Relaxed surfaces of ScV2Pd4Sb4 (I-42m)

Miller indices refer to the conventional cell with roughly a = 6.1 Å, c = 12.3 Å. A slab's termination, or an adsorbate's site, needn't be the most stable one. Unless it was free, the lattice is the bulk crystal's, which may come from another functional.

A (101) slab (16 Pd, 16 Sb, 4 Sc and 8 V atoms), relaxed in r2SCAN with the first 16 atoms held:
44
Lattice="6.2048 0 0 0 13.7511 0 0 0 25.2814" pbc="T T F"
Pd 1.514 0.56 10.846
Pd 4.617 7.436 10.846
V 3.102 5.414 11.603
Sb 0 5.498 11.646
V 0 12.289 11.603
Sb 3.102 12.374 11.646
Pd 4.691 3.425 12.294
Pd 1.588 10.301 12.294
Sb 0 1.276 12.987
Sb 3.102 8.152 12.987
Pd 1.588 6.002 13.68
Pd 4.691 12.878 13.68
Sb 3.102 3.93 14.329
Sb 0 10.805 14.329
V 0 4.014 14.372
V 3.102 10.889 14.372
Sb 5.835 4.375 7.652
Sb 2.733 11.251 7.652
Pd 4.706 1.98 8.255
Pd 1.603 8.856 8.255
Sb 3.215 6.699 8.681
Sb 0.113 13.574 8.681
V 6.185 6.8 8.872
V 3.082 13.676 8.872
Pd 1.51 4.832 9.567
Pd 4.613 11.707 9.567
Sc 0.002 2.65 10.193
Sb 3.08 2.707 10.226
Sc 3.104 9.526 10.193
Sb 6.183 9.582 10.226
Pd 1.474 1.969 15.099
Pd 4.577 8.844 15.099
Sb 6.183 6.734 15.774
Sc 3.093 6.76 15.817
Sb 3.081 13.609 15.774
Sc 6.196 13.635 15.817
Pd 4.681 4.559 16.328
Pd 1.579 11.434 16.328
V 3.189 2.544 16.939
V 0.086 9.419 16.939
Sb 0.163 2.742 17.394
Sb 3.265 9.618 17.394
Pd 4.702 0.698 17.747
Pd 1.6 7.573 17.747

A (111) slab (24 Pd, 24 Sb, 6 Sc and 12 V atoms), relaxed in r2SCAN with the first 26 atoms held:
66
Lattice="8.7749 0 0 4.3875 13.0324 0 0 0 27.3258" pbc="T T F"
Sb 4.387 1.323 11.55
Sb 8.775 1.501 11.613
V 6.581 7.928 11.581
V 10.969 7.928 11.581
Pd 4.387 9.323 12.024
Pd 8.775 9.288 12.123
Sc 4.387 4.301 12.614
Sb 6.581 10.817 12.614
Sb 10.969 10.817 12.614
Pd 2.246 5.812 13.155
Pd 6.529 5.812 13.155
V 2.194 0.673 13.647
V 6.581 0.673 13.647
Sb 8.775 7.101 13.615
Sb 4.387 7.278 13.679
Pd 4.387 2.068 14.09
Pd 8.775 2.033 14.189
Sb 2.194 3.562 14.68
Sb 6.581 3.562 14.68
Sc 8.775 10.078 14.68
Pd 6.634 11.59 15.22
Pd 10.916 11.59 15.22
Sb 4.387 0.024 15.744
V 2.194 6.451 15.713
V 6.581 6.451 15.713
Sb 4.387 12.878 15.681
Pd 4.387 11.031 8.231
Sb 6.497 12.68 8.341
Sb 11.053 12.68 8.341
Sc 8.775 5.778 8.6
Sb 8.775 8.812 9.048
Pd 6.685 7.317 9.121
Pd 10.865 7.317 9.121
Sb 4.387 8.643 9.402
Pd 8.775 12.152 9.62
V 2.15 2.193 9.714
V 6.625 2.193 9.714
V 6.721 10.27 9.871
V 10.829 10.27 9.87
Pd 4.387 3.497 10.082
Pd 8.775 3.654 10.103
Sb 2.243 5.053 10.48
Sb 6.531 5.053 10.48
Sc 4.387 11.665 10.628
Pd 6.562 13.021 11.094
Pd 10.987 13.021 11.094
Pd 4.388 7.838 16.214
Pd 8.775 7.828 16.152
Sc 8.775 2.83 16.743
Sb 6.568 9.312 16.682
Sb 10.981 9.312 16.682
Pd 2.189 4.32 17.229
Pd 6.586 4.32 17.229
Sb 8.775 5.738 17.729
Sb 4.387 5.709 17.809
V 6.552 12.237 17.796
V 10.998 12.236 17.797
Pd 4.387 0.498 18.323
Pd 8.775 0.581 18.259
Sb 2.285 1.999 18.492
Sb 6.489 1.999 18.492
Sc 4.388 8.48 18.803
Pd 6.474 10.059 19.186
Pd 11.076 10.059 19.186
Sb 8.775 11.191 19.502
Sb 4.387 11.447 19.859

A (103) slab (24 Pd, 24 Sb, 6 Sc and 12 V atoms, net moment 0.3 μB), relaxed in r2SCAN with the first 26 atoms held:
66
Lattice="6.2048 0 0 0 22.2955 0 0 0 25.1455" pbc="T T F"
Pd 1.514 3.951 10.865
Pd 4.617 15.099 10.865
Sb 3.102 6.03 11.133
Sb 0 17.178 11.133
V 0 6.082 11.212
V 3.102 17.23 11.212
Pd 1.588 8.151 11.6
Pd 4.691 19.299 11.6
Sb 3.102 10.361 12.066
Sb 0 21.508 12.066
Pd 4.691 1.422 12.532
Pd 1.588 12.57 12.532
V 3.102 3.492 12.92
V 0 14.639 12.92
Sb 0 3.544 12.999
Sb 3.102 14.691 12.999
Pd 4.617 5.623 13.267
Pd 1.514 16.771 13.267
Sb 0 7.771 13.774
Sc 3.102 7.771 13.774
Sc 0 18.918 13.774
Sb 3.102 18.918 13.774
Pd 4.617 9.918 14.28
Pd 1.514 21.066 14.28
Sb 3.102 0.85 14.549
Sb 0 11.997 14.549
Pd 4.99 20.252 7.494
Sb 0.427 0.005 7.571
Sb 3.131 10.865 7.806
V 3.41 22.2 8.033
Pd 4.935 1.988 8.279
Pd 1.787 13.095 8.395
Sb 6.063 4.316 8.818
Sb 2.865 15.482 8.829
Pd 4.689 6.494 9.151
Pd 1.589 17.733 9.171
Sb 0.052 8.525 9.361
Sb 3.23 19.72 9.401
V 3.121 8.696 9.497
V 0.104 19.896 9.604
V 1.452 10.681 9.911
Pd 4.806 10.726 9.974
Pd 1.689 21.875 9.973
Sb 3.189 1.874 10.341
Sc 0.115 1.685 10.366
Sc 3.257 12.906 10.39
Sb 0.041 13.022 10.367
V 0.056 0.904 14.587
V 3.169 12.077 14.637
Pd 1.626 2.988 14.98
Pd 4.75 14.153 15.019
Sb 3.176 5.144 15.498
Sb 6.156 16.408 15.482
Pd 2.33 15.322 15.623
Pd 1.697 7.391 15.841
Pd 4.748 18.642 15.868
V 0.139 9.48 16.157
V 3.19 20.687 16.187
Pd 4.677 0.452 16.577
Sb 3.3 9.411 16.61
Pd 1.63 11.525 16.576
Sb 0.158 20.659 16.613
Sc 0.381 13.859 16.947
Sc 3.209 2.656 17.092
Sb 0.069 2.567 17.167
Sb 3.389 13.557 17.318

A (001) slab (16 Pd, 16 Sb, 4 Sc and 8 V atoms), relaxed in r2SCAN with the first 18 atoms held:
44
Lattice="6.2048 0 0 0 12.4096 0 0 0 27.1716" pbc="T T F"
Sc 0 0 11.981
Sb 3.102 0 11.981
Sb 0 3.102 11.981
Sc 0 6.205 11.981
Sb 3.102 6.205 11.981
Sb 0 9.307 11.981
Pd 1.514 1.514 13.586
Pd 4.691 4.691 13.586
Pd 1.514 7.719 13.586
Pd 4.691 10.895 13.586
V 3.102 0 15.048
V 0 3.102 15.048
Sb 3.102 3.102 14.954
V 3.102 6.205 15.048
V 0 9.307 15.048
Sb 3.102 9.307 14.954
Sb 0 0 15.143
Sb 0 6.205 15.143
Pd 1.587 1.588 7.86
Pd 1.587 7.793 7.86
Sb 3.291 3.291 8.841
Sb 6.054 6.054 8.751
Sb 3.291 9.496 8.841
Sb 6.054 12.259 8.751
V 6.148 3.152 9.024
V 3.151 6.15 9.022
V 6.148 9.357 9.024
V 3.151 12.354 9.022
Pd 4.687 1.524 10.406
Pd 1.524 4.687 10.406
Pd 4.687 7.729 10.406
Pd 1.524 10.892 10.406
Pd 4.615 1.6 16.501
Pd 1.6 4.615 16.501
Pd 4.615 7.805 16.501
Pd 1.6 10.82 16.501
Sb 2.97 0.109 18.048
Sb 0.109 2.97 18.048
Sb 2.97 6.314 18.048
Sb 0.109 9.175 18.048
Sc 3.154 3.155 18.181
Sc 3.154 9.36 18.181
Pd 4.811 4.811 19.107
Pd 4.811 11.016 19.107

A (211) slab (32 Pd, 32 Sb, 8 Sc and 16 V atoms, net moment 1 μB), relaxed in r2SCAN with the first 34 atoms held:
88
Lattice="13.7511 0 0 5.5995 12.6942 0 0 0 25.7262" pbc="T T F"
Pd 2.149 1.381 10.929
Pd 11.824 7.728 10.929
Sb 8.275 3.932 11.236
Sc 15.151 3.932 11.236
Sc 11.075 10.279 11.236
Sb 17.951 10.279 11.236
Pd 11.602 0.172 11.607
Pd 7.526 6.519 11.607
Sb 4.222 2.687 11.933
V 11.013 2.724 11.912
Sb 13.897 9.034 11.933
V 6.937 9.071 11.912
Pd 3.516 5.219 12.25
Pd 13.191 11.566 12.25
Sb 13.751 1.516 12.589
Sb 9.675 7.864 12.589
Pd 13.035 4.125 12.863
Pd 8.959 10.472 12.863
Sb 9.529 0.346 13.245
Sb 5.453 6.693 13.245
V 2.738 0.309 13.266
V 12.413 6.656 13.266
Pd 9.025 2.897 13.636
Pd 4.949 9.244 13.636
Sc 8.275 5.448 13.942
Sb 15.151 5.448 13.942
Sb 11.075 11.795 13.942
Sc 17.951 11.795 13.942
Pd 4.726 1.688 14.313
Pd 14.402 8.035 14.313
V 4.138 4.241 14.619
Sb 11.097 4.203 14.64
Sb 7.022 10.55 14.64
V 13.813 10.588 14.619
Sb 5.461 3.214 7.971
Sb 15.092 9.573 7.957
Pd 14.586 12.218 8.334
Pd 4.871 5.831 8.355
Sb 1.371 2.134 8.462
Sc 4.129 8.559 8.543
Sb 11.131 8.668 8.489
Sc 8.243 2.189 8.582
Sb 11.157 0.89 8.886
Pd 14.364 4.768 8.98
Sb 6.962 7.301 8.964
Pd 10.302 11.198 8.996
V 4.139 1.177 9.247
V 13.81 7.508 9.225
Pd 10.368 3.361 9.602
Pd 6.221 9.77 9.568
Pd 5.593 12.601 9.711
Sb 16.471 6.205 9.791
Sb 12.439 12.541 9.794
V 8.94 8.708 10.044
V 12.997 2.41 10.123
Pd 6.298 2.397 10.379
Pd 15.959 8.769 10.356
Sb 8.118 11.457 10.421
Sb 12.225 5.118 10.485
V 5.633 4.991 10.59
V 15.3 11.345 10.575
Pd 0.711 0.412 14.881
Pd 10.408 6.782 14.887
Sb 6.875 3.033 15.208
Sb 16.54 9.357 15.191
Pd 6.194 5.593 15.619
Pd 15.862 11.919 15.611
V 9.712 1.728 15.936
Sb 2.593 1.972 15.909
V 5.647 8.096 15.948
Sb 12.347 8.285 15.994
Pd 2.126 4.528 16.327
Pd 11.752 10.867 16.33
Sc 5.438 0.687 16.686
Sc 14.972 7.023 16.737
Sb 12.407 0.536 16.761
Sb 8.371 6.872 16.759
Pd 11.678 3.098 16.864
Pd 7.659 9.442 16.858
V 11.351 5.832 17.058
V 6.927 12.028 17.154
Sb 4.163 5.855 17.302
Sb 13.857 12.132 17.319
Pd 7.646 1.985 17.47
Pd 17.282 8.375 17.465
Sb 13.635 4.611 17.793
Sb 9.552 10.929 17.907
Pd 3.253 0.754 18.138

A (102) slab (24 Pd, 24 Sb, 6 Sc and 12 V atoms), relaxed in r2SCAN:
66
Lattice="6.2048 0 0 0 17.4525 0 0 0 25.9606" pbc="T T F"
Sb 0.295 15.461 7.239
Sb 0.075 6.476 7.316
Sb 0.172 2.165 7.375
Sc 3.231 2.061 7.573
Pd 4.749 8.685 7.607
Pd 4.831 13.424 7.578
Pd 4.716 4.3 7.676
Sb 5.935 11.057 7.707
V 3.202 15.486 7.729
V 3.265 6.506 7.755
Pd 4.898 17.43 8.061
Sb 3.041 13.075 9.517
Pd 1.559 2.263 9.726
Sb 3.088 4.392 9.728
Pd 1.506 6.53 9.671
Sc 6.178 8.686 9.689
Sb 3.058 8.791 9.703
V 6.137 13.145 9.701
Pd 1.426 15.239 9.714
Sb 2.969 0.027 9.83
V 0.03 4.383 9.75
Pd 1.436 10.977 9.771
Pd 4.516 13.026 11.75
Sb 6.156 2.099 11.804
V 3.075 2.171 11.906
Pd 4.643 4.273 11.859
Sb 6.161 6.525 11.907
Pd 4.645 8.783 11.913
V 3.034 10.889 11.885
Sc 3.02 15.229 11.886
Sb 6.121 15.219 11.948
Sb 6.147 10.957 11.965
Pd 4.579 17.446 12
Pd 1.477 2.114 13.963
Sb 3.018 4.341 14.015
Sb 3.045 8.603 13.998
Pd 1.542 10.777 14.05
Sc 6.123 4.331 14.077
V 6.137 8.671 14.078
Sb 3.059 13.035 14.055
Pd 1.54 15.287 14.104
V 6.177 17.389 14.057
Sb 3.053 0.008 14.159
Pd 1.414 6.534 14.213
Sb 6.071 2.08 16.133
Pd 4.529 4.321 16.249
Pd 4.539 8.583 16.192
V 3.132 15.177 16.212
Sb 6.19 15.168 16.235
Pd 4.661 17.297 16.237
V 3.034 6.415 16.261
Sb 6.16 10.769 16.26
Sc 3.076 10.874 16.274
Pd 4.608 13.03 16.292
Sb 6.144 6.485 16.446
Pd 1.795 2.13 17.902
V 0.1 4.074 18.234
V 0.163 13.054 18.208
Sb 2.833 8.503 18.255
Pd 1.614 15.259 18.286
Sc 0.128 0.047 18.39
Pd 1.729 6.136 18.385
Pd 1.647 10.875 18.355
Sb 3.178 13.084 18.647
Sb 3.274 17.395 18.588
Sb 3.398 4.099 18.723

A (100) slab (16 Pd, 16 Sb, 4 Sc and 8 V atoms), relaxed in r2SCAN:
44
Lattice="6.2048 0 0 0 12.2716 0 0 0 27.2356" pbc="T T F"
Pd 4.619 1.798 7.761
Pd 1.586 10.473 7.761
Sb 0 0 8.861
Sc 3.102 0 8.948
V 0.055 3.302 9.046
Sb 2.862 3.318 8.976
Sb 0 6.136 8.973
Sb 3.343 8.953 8.976
V 6.15 8.969 9.046
Pd 1.543 1.525 10.494
Pd 4.662 10.747 10.494
Pd 4.585 4.585 10.578
Pd 1.619 7.687 10.578
Sb 3.102 0 12.042
Sb 6.167 3.003 12.029
V 3.034 3.076 12.036
V 3.171 9.195 12.036
Sb 0.038 9.269 12.029
Sc 0 6.136 12.077
Sb 3.102 6.136 12.195
Pd 4.574 1.639 13.612
Pd 1.472 4.497 13.624
Pd 4.733 7.775 13.624
Pd 1.631 10.633 13.612
Sb 0 0 15.04
Sc 3.102 0 15.159
Sb 3.065 3.133 15.207
V 6.136 3.06 15.2
Sb 0 6.136 15.194
Sb 3.14 9.139 15.207
V 0.068 9.212 15.2
Pd 1.483 1.551 16.658
Pd 4.646 4.611 16.741
Pd 1.559 7.661 16.741
Pd 4.722 10.721 16.658
V 3.158 2.834 18.19
V 3.047 9.438 18.19
Sb 3.102 0 18.263
Sb 5.964 2.817 18.26
Sc 0 6.136 18.288
Sb 0.241 9.454 18.26
Sb 3.102 6.136 18.375
Pd 1.517 4.337 19.475
Pd 4.688 7.934 19.475
